Relaxed structures: P31c Ge3N4(10-10) on P-4m2 AlInP2(100) [zincblende (110)]

1 cell of Ge3N4(10-10) on 2 of AlInP2(100), with [0001] along [001]; the film is strained by −2.5% and −4.2% in the plane and +2.4% along its normal. The learned potential PET-MAD placed the film on the substrate, for up to three pairs of terminations. DFT then relaxed up to 6 Å on each side of the interface, with the rest of the substrate held and the rest of the film rigid, and the same atoms of each slab alone.

The interface (10 Al, 36 Ge, 10 In, 48 N and 20 P atoms), relaxed in r2SCAN+rVV10:
124
Lattice="0 5.688 0 -7.9992 0 0 0 0 56" pbc="T T F"
P -6.004 3.938 7.479
P -2.005 3.938 7.479
In -4.005 5.266 8.062
In -0.006 5.266 8.062
P -4 1.528 9.617
P 0 1.528 9.617
Al -5.999 2.82 9.568
Al -1.999 2.82 9.568
P -5.998 4.105 11.61
P -1.998 4.105 11.61
In -7.997 5.67 11.658
In -3.997 5.67 11.658
P -4 1.55 13.626
P 0 1.55 13.626
Al -5.999 2.844 13.626
Al -2 2.844 13.626
In -4 0 15.625
In 0 0 15.625
P -5.999 4.138 15.625
P -2 4.138 15.625
P -4 1.55 17.625
P 0 1.55 17.625
Al -5.999 2.844 17.625
Al -2 2.844 17.625
In -4 0 19.625
In 0 0 19.625
P -5.999 4.138 19.625
P -2 4.138 19.625
P 0 1.607 21.577
Al -5.944 2.798 21.604
P -3.962 1.486 21.681
Al -2.016 2.892 21.673
In -0.115 5.595 23.396
P -6.024 4.191 23.545
In -3.875 5.54 23.677
P -1.927 3.959 23.785
P -3.833 1.82 25.398
Al -6.079 2.826 25.42
P -7.786 1.175 25.592
Al -1.686 2.072 27.027
Ge -6.669 5.463 27.2
N -6.046 3.526 27.29
Ge -4.59 2.139 27.502
N -3.01 2.6 28.215
N -5.518 0.754 28.268
N -0.081 4.876 28.271
N -0.461 1.951 28.437
Ge -7.362 3.285 28.786
Ge -0.409 0.484 29.503
Ge -2.764 2.271 29.994
Ge -5.378 0.519 30.085
N -1.979 0.661 30.341
N -7.003 3.293 30.623
N -7.062 0.472 30.733
N -4.425 1.93 30.682
N -4.465 4.769 30.661
N -1.923 3.549 30.961
Ge -5.333 3.329 31.34
Ge -2.804 5.101 31.336
Ge -0.375 3.324 31.865
Ge -7.35 0.493 32.516
N -0.335 1.922 33.014
N -0.294 4.751 33.002
N -3.013 5.478 33.109
N -5.279 3.482 33.159
N -5.842 0.66 33.486
Ge -4.637 5.054 33.816
Ge -1.628 5.057 34.218
Ge -5.628 2.213 34.406
Ge -0.638 2.209 34.806
N -1.845 3.503 35.136
N -1.276 0.637 35.465
N -7.014 2.634 35.514
N -4.294 1.907 35.623
N -4.332 4.768 35.609
Ge -3.346 3.339 36.142
Ge -4.413 0.481 36.737
Ge -1.36 0.489 37.285
Ge -6.808 2.257 37.296
N -5.966 0.68 37.631
N -3.052 0.496 37.949
N -0.481 1.936 37.921
N -3.052 3.34 37.954
N -0.483 4.78 37.984
N -5.965 3.524 38.274
Ge -1.361 3.332 38.619
Ge -6.809 5.1 38.607
Ge -4.411 3.325 39.167
Ge -3.346 0.494 39.761
N -4.335 1.922 40.293
N -4.294 4.751 40.281
N -1.279 3.482 40.439
N -7.013 5.478 40.389
N -1.843 0.66 40.766
Ge -0.637 5.054 41.096
Ge -5.627 5.057 41.498
Ge -1.628 2.213 41.686
Ge -4.638 2.209 42.086
N -5.844 3.503 42.416
N -5.275 0.637 42.745
N -3.014 2.634 42.794
N -0.294 1.907 42.902
N -0.333 4.768 42.888
Ge -7.358 3.339 43.398
Ge -0.425 0.49 44.023
Ge -5.354 0.518 44.59
Ge -2.804 2.298 44.601
N -1.957 0.721 44.95
N -4.524 2.039 45.089
N -7.059 0.571 45.215
N -7.089 3.386 45.174
N -2.054 3.55 45.633
N -4.531 4.978 45.653
Ge -5.402 3.394 45.797
Ge -0.441 3.376 46.418
Ge -2.347 5.274 46.37
Ge -7.527 0.514 47.023
N -0.681 4.929 47.273
N -0.053 2.155 47.684
N -5.367 3.563 47.67
Ge -4.686 5.317 47.675
N -3.092 0.244 47.874
N -6.106 0.578 48.232
Ge -6.412 2.375 48.528

The strained slab of P31c Ge3N4(10-10) alone (36 Ge and 48 N atoms), relaxed in r2SCAN+rVV10:
84
Lattice="0 5.688 0 -7.9992 0 0 0 0 34.56" pbc="T T F"
Ge -6.357 5.172 6.903
N -6.076 3.397 7.004
N -3.039 3.094 7.328
N -5.285 0.708 7.546
Ge -4.629 2.488 7.57
N -0.028 4.946 7.575
N -0.653 2.019 7.91
Ge -7.51 3.284 8.224
Ge -0.44 0.492 8.834
Ge -2.305 2.426 8.835
Ge -5.375 0.55 9.448
N -2.05 0.706 9.595
N -4.523 2.14 9.559
N -7.037 3.367 10.015
N -7.069 0.504 10.052
N -4.502 4.872 10.134
N -1.907 3.579 10.233
Ge -2.782 5.134 10.636
Ge -5.337 3.357 10.651
Ge -0.41 3.313 11.212
Ge -7.335 0.473 11.84
N -0.314 1.902 12.342
N -0.273 4.731 12.33
N -2.992 5.457 12.438
N -5.258 3.462 12.488
N -5.821 0.64 12.814
Ge -4.616 5.034 13.145
Ge -1.607 5.037 13.547
Ge -5.607 2.193 13.735
Ge -0.617 2.189 14.134
N -1.824 3.483 14.465
N -1.254 0.617 14.794
N -6.993 2.614 14.843
N -4.311 4.747 14.937
N -4.272 1.887 14.951
Ge -3.325 3.318 15.471
Ge -4.392 0.461 16.066
Ge -1.339 0.469 16.613
Ge -6.787 2.237 16.625
N -5.945 0.659 16.96
N -0.46 1.916 17.249
N -3.031 0.475 17.278
N -3.03 3.32 17.283
N -0.462 4.76 17.313
N -5.944 3.503 17.603
Ge -1.34 3.312 17.948
Ge -6.788 5.079 17.936
Ge -4.39 3.304 18.495
Ge -3.325 0.474 19.089
N -4.314 1.902 19.622
N -4.273 4.731 19.61
N -6.992 5.457 19.718
N -1.258 3.462 19.767
N -1.822 0.64 20.094
Ge -0.616 5.034 20.425
Ge -5.606 5.037 20.827
Ge -1.607 2.193 21.014
Ge -4.617 2.189 21.414
N -5.823 3.483 21.744
N -5.254 0.617 22.074
N -2.993 2.614 22.123
N -0.273 1.887 22.231
N -0.311 4.747 22.217
Ge -7.337 3.318 22.727
Ge -0.404 0.47 23.352
Ge -5.333 0.498 23.919
Ge -2.783 2.278 23.93
N -1.936 0.701 24.279
N -4.502 2.018 24.417
N -7.037 0.55 24.543
N -7.067 3.366 24.502
N -2.033 3.529 24.961
N -4.51 4.958 24.982
Ge -5.38 3.374 25.125
Ge -0.419 3.355 25.746
Ge -2.326 5.253 25.699
Ge -7.506 0.494 26.351
N -0.66 4.909 26.601
N -0.032 2.135 27.013
N -5.346 3.543 26.998
Ge -4.665 5.297 27.004
N -3.071 0.224 27.203
N -6.085 0.557 27.561
Ge -6.391 2.355 27.857

The interface (10 Al, 36 Ge, 10 In, 48 N and 20 P atoms), relaxed in r2SCAN+rVV10:
124
Lattice="0 5.688 0 -7.9992 0 0 0 0 56" pbc="T T F"
P -4.002 1.447 7.45
P -0.003 1.447 7.45
Al -6.002 2.474 8.124
Al -2.002 2.474 8.124
In -7.998 0.021 9.575
In -3.998 0.021 9.575
P -5.999 4.163 9.742
P -2 4.163 9.742
P -7.998 1.526 11.662
P -3.999 1.526 11.662
Al -5.998 2.829 11.719
Al -1.998 2.829 11.719
In -4 0 13.691
In 0 0 13.691
P -5.999 4.138 13.691
P -2 4.138 13.691
P -4 1.55 15.69
P 0 1.55 15.69
Al -5.999 2.844 15.69
Al -2 2.844 15.69
In -4 0 17.69
In 0 0 17.69
P -5.999 4.138 17.69
P -2 4.138 17.69
P -4 1.55 19.69
P 0 1.55 19.69
Al -5.999 2.844 19.69
Al -2 2.844 19.69
P -6.054 4.21 21.626
In -3.942 5.601 21.621
P -1.932 4.083 21.72
In -0.046 0.098 21.807
P -4 1.686 23.458
Al -6.11 2.757 23.471
Al -1.892 2.787 23.759
P -7.95 1.397 24.01
In -4.284 0.022 25.192
P -2.019 4.489 25.438
P -5.858 3.851 25.538
In -7.831 5.227 26.681
Ge -4.761 2.646 27.276
N -4.2 0.776 27.419
Ge -2.789 5.133 27.564
N -1.252 0.059 28.224
N -6.237 2.144 28.292
N -3.661 3.7 28.295
N -6.61 4.927 28.451
Ge -5.545 0.557 28.869
Ge -6.602 3.462 29.493
Ge -0.943 5.277 29.96
Ge -3.566 3.506 30.123
N -0.183 3.647 30.32
N -5.186 0.593 30.69
N -2.661 2.08 30.724
N -2.604 4.926 30.681
N -5.26 3.458 30.75
N -0.11 0.847 30.978
Ge -3.508 0.622 31.374
Ge -0.986 2.408 31.353
Ge -6.572 0.615 31.9
Ge -5.536 3.471 32.536
N -6.478 2.041 33.032
N -6.519 4.9 33.044
N -1.198 2.768 33.14
N -3.464 0.772 33.19
N -4.027 3.638 33.517
Ge -2.821 2.344 33.847
Ge -7.811 2.347 34.249
Ge -3.813 5.191 34.437
Ge -6.822 5.187 34.837
N -0.029 0.793 35.167
N -7.46 3.615 35.496
N -5.199 5.612 35.545
N -2.517 2.058 35.639
N -2.478 4.885 35.654
Ge -1.531 0.629 36.173
Ge -2.598 3.459 36.768
Ge -7.544 3.467 37.316
Ge -4.993 5.235 37.327
N -4.151 3.658 37.662
N -1.236 0.63 37.985
N -6.667 2.07 38.015
N -1.237 3.474 37.98
N -6.665 4.914 37.952
N -4.15 0.814 38.305
Ge -7.545 0.622 38.65
Ge -4.994 2.389 38.638
Ge -2.595 0.615 39.198
Ge -1.53 3.472 39.792
N -2.478 2.041 40.312
N -2.519 4.9 40.324
N -5.197 2.768 40.42
N -7.463 0.772 40.47
N -0.027 3.638 40.797
Ge -6.821 2.344 41.127
Ge -3.812 2.347 41.529
Ge -7.812 5.191 41.717
Ge -2.822 5.187 42.116
N -4.029 0.793 42.447
N -3.46 3.615 42.776
N -1.199 5.612 42.825
N -6.516 2.058 42.919
N -6.478 4.885 42.933
Ge -5.542 0.629 43.429
Ge -6.609 3.468 44.054
Ge -3.539 3.496 44.621
Ge -0.989 5.276 44.632
N -0.142 3.699 44.981
N -2.708 5.016 45.12
N -5.273 0.676 45.205
N -5.243 3.549 45.245
N -0.239 0.84 45.664
N -2.716 2.268 45.684
Ge -3.586 0.684 45.828
Ge -6.625 0.665 46.449
Ge -0.532 2.563 46.401
Ge -5.712 3.492 47.053
N -6.865 2.219 47.304
N -3.552 0.853 47.701
Ge -2.871 2.607 47.706
N -6.237 5.133 47.715
N -1.277 3.222 47.905
N -4.29 3.555 48.263
Ge -4.597 5.353 48.559
